Relaxed structures: Fd-3m MgCu2(111) on Fm-3m Pd(111)

1 cell of MgCu2(111) on 3 of Pd(111), with [1-10] along [1-21]; the film is strained by −2.7% and −2.7% in the plane and +1.9% along its normal. The learned potential PET-MAD placed the film on the substrate, for up to three pairs of terminations. DFT then relaxed up to 6 Å on each side of the interface, with the rest of the substrate held and the rest of the film rigid, and the same atoms of each slab alone.

The interface (12 Cu, 6 Mg and 18 Pd atoms), relaxed in r2SCAN+rVV10:
36
Lattice="0 4.7731 0 -4.1336 -2.3866 0 0 0 38.4" pbc="T T F"
Pd -4.131 0.795 7.304
Pd -1.375 0.795 7.304
Pd -2.753 3.182 7.304
Pd -4.133 -0.799 9.559
Pd -2.755 1.588 9.559
Pd -1.377 3.974 9.559
Pd -2.756 0 11.786
Pd 0 0 11.786
Pd -1.378 2.387 11.786
Pd -2.763 -1.584 14.019
Pd -1.385 0.801 14.021
Pd -0.006 3.19 14.02
Pd -2.738 1.619 16.27
Pd -0.036 1.617 16.262
Pd -1.39 3.957 16.269
Pd -2.772 0.015 18.427
Pd -0.015 0.018 18.429
Pd -1.392 2.4 19.122
Cu -3.459 -1.188 20.575
Cu -1.384 0.017 20.573
Cu -3.466 1.213 20.574
Mg -1.391 2.397 21.908
Cu -2.766 0.015 22.58
Mg -0.008 0.017 23.073
Cu -2.072 -1.184 24.598
Cu -2.074 1.205 24.603
Cu -0.01 2.399 24.6
Mg -0.007 0.009 26.136
Cu -1.386 2.396 26.637
Mg -2.764 0.008 27.139
Cu -0.699 1.2 28.66
Cu -2.765 2.394 28.66
Cu -0.699 3.588 28.661
Mg -2.765 0.007 30.151
Cu -0.009 0.01 30.688
Mg -1.388 2.395 31.191

The strained slab of Fd-3m MgCu2(111) alone (12 Cu and 6 Mg atoms), relaxed in r2SCAN+rVV10:
18
Lattice="0 4.7731 0 -4.1336 -2.3866 0 0 0 24" pbc="T T F"
Cu -1.353 0.008 6.739
Cu -3.437 1.211 6.74
Cu -3.44 -1.201 6.754
Mg -1.364 2.394 8.042
Cu -2.745 0.003 8.691
Mg -4.115 -2.371 9.206
Cu -2.047 -1.181 10.696
Cu -4.118 0.014 10.696
Cu -2.049 1.207 10.696
Mg -4.12 2.392 12.213
Cu -1.365 2.392 12.713
Mg -2.743 0.004 13.216
Cu -0.679 1.197 14.737
Cu -2.744 2.39 14.737
Cu -0.678 3.584 14.738
Mg -2.745 0.004 16.228
Cu -4.122 2.393 16.765
Mg -1.367 2.392 17.267

The interface (12 Cu, 6 Mg and 18 Pd atoms), relaxed in r2SCAN+rVV10:
36
Lattice="0 4.7731 0 -4.1336 -2.3866 0 0 0 38.4" pbc="T T F"
Pd -4.131 0.795 7.531
Pd -1.375 0.795 7.531
Pd -2.753 3.182 7.531
Pd -4.133 -0.799 9.786
Pd -2.755 1.588 9.786
Pd -1.377 3.974 9.786
Pd -2.756 0 12.014
Pd 0 0 12.014
Pd -1.378 2.387 12.014
Pd -2.76 -1.592 14.249
Pd -4.132 0.799 14.248
Pd -1.383 0.8 14.247
Pd -1.391 -0.786 16.482
Pd -2.769 1.599 16.519
Pd -0.014 1.599 16.486
Pd -2.764 -0.04 18.777
Pd -0.061 0.028 18.78
Pd -1.354 2.43 18.781
Mg -2.769 1.597 20.699
Cu -0.011 1.601 20.838
Mg -1.389 -0.788 21.21
Cu -3.464 -1.971 22.941
Cu -3.457 0.394 22.941
Cu -1.375 1.603 22.941
Mg -1.388 -0.793 24.401
Cu -2.764 1.598 24.967
Mg -0.005 1.602 25.487
Cu -2.076 0.401 26.997
Cu -2.077 2.785 26.997
Cu -0.006 3.979 26.998
Mg -0.009 1.591 28.478
Cu -1.388 -0.793 29.003
Mg -2.765 1.592 29.627
Cu -2.779 -0.795 30.965
Cu -0.693 0.413 30.963
Cu -0.691 2.775 30.963

The strained slab of Fd-3m MgCu2(111) alone (12 Cu and 6 Mg atoms), relaxed in r2SCAN+rVV10:
18
Lattice="0 4.7731 0 -4.1336 -2.3866 0 0 0 24" pbc="T T F"
Mg -2.758 1.587 6.733
Cu -4.131 -0.797 7.232
Mg -1.378 3.972 7.768
Cu -3.443 0.392 9.261
Cu -1.376 1.587 9.258
Cu -3.445 2.779 9.257
Mg -1.378 3.972 10.783
Cu -2.755 1.588 11.281
Mg -4.132 -0.8 11.796
Cu -2.065 0.397 13.299
Cu -4.129 1.589 13.3
Cu -2.066 2.782 13.299
Mg -4.132 -0.799 14.78
Cu -1.377 3.976 15.305
Mg -2.755 1.589 15.93
Cu -2.768 -0.798 17.267
Cu -0.682 0.41 17.265
Cu -0.68 2.771 17.265

The interface (12 Cu, 6 Mg and 18 Pd atoms), relaxed in r2SCAN+rVV10:
36
Lattice="0 4.7731 0 -4.1336 -2.3866 0 0 0 38.4" pbc="T T F"
Pd -4.131 0.795 7.205
Pd -1.375 0.795 7.205
Pd -2.753 3.182 7.205
Pd -4.133 -0.799 9.46
Pd -2.755 1.588 9.46
Pd -1.377 3.974 9.46
Pd -2.756 0 11.688
Pd 0 0 11.688
Pd -1.378 2.387 11.688
Pd -2.793 -1.532 13.929
Pd -1.42 0.858 13.928
Pd -0.034 3.253 13.923
Pd -0.101 1.745 16.149
Pd -1.466 -0.695 16.177
Pd -2.818 1.738 16.212
Pd -0.191 0.223 18.347
Pd -2.9 0.136 18.372
Pd -1.537 2.572 18.913
Mg -3.624 1.429 20.408
Cu -3.622 -0.968 20.631
Cu -1.545 0.231 20.606
Cu -1.558 2.611 21.51
Mg -2.902 0.269 22.899
Cu -0.167 0.325 22.892
Mg -1.541 2.696 23.978
Cu -3.621 -0.88 25.278
Cu -1.537 0.322 25.273
Cu -3.623 1.528 25.251
Mg -1.559 2.713 26.793
Cu -2.937 0.331 27.327
Mg -0.182 0.327 27.823
Cu -2.248 -0.86 29.339
Cu -2.255 1.525 29.339
Cu -0.183 2.713 29.333
Mg -0.183 0.329 30.828
Cu -1.558 2.716 31.298

The strained slab of Fd-3m MgCu2(111) alone (12 Cu and 6 Mg atoms), relaxed in r2SCAN+rVV10:
18
Lattice="0 4.7731 0 -4.1336 -2.3866 0 0 0 25.6" pbc="T T F"
Mg -3.155 0.967 7.111
Cu -3.141 -1.417 8.431
Cu -1.095 -0.239 8.442
Cu -1.094 2.174 8.431
Mg -3.154 0.967 9.987
Cu -0.395 0.974 10.456
Mg -1.773 3.359 10.999
Cu -3.841 -0.224 12.502
Cu -1.773 0.97 12.501
Cu -3.841 2.165 12.5
Mg -1.776 3.353 13.996
Cu -3.154 0.971 14.53
Mg -0.399 0.967 15.025
Cu -2.465 -0.22 16.541
Cu -2.472 2.166 16.541
Cu -0.4 3.353 16.536
Mg -0.4 0.969 18.03
Cu -1.775 3.356 18.501
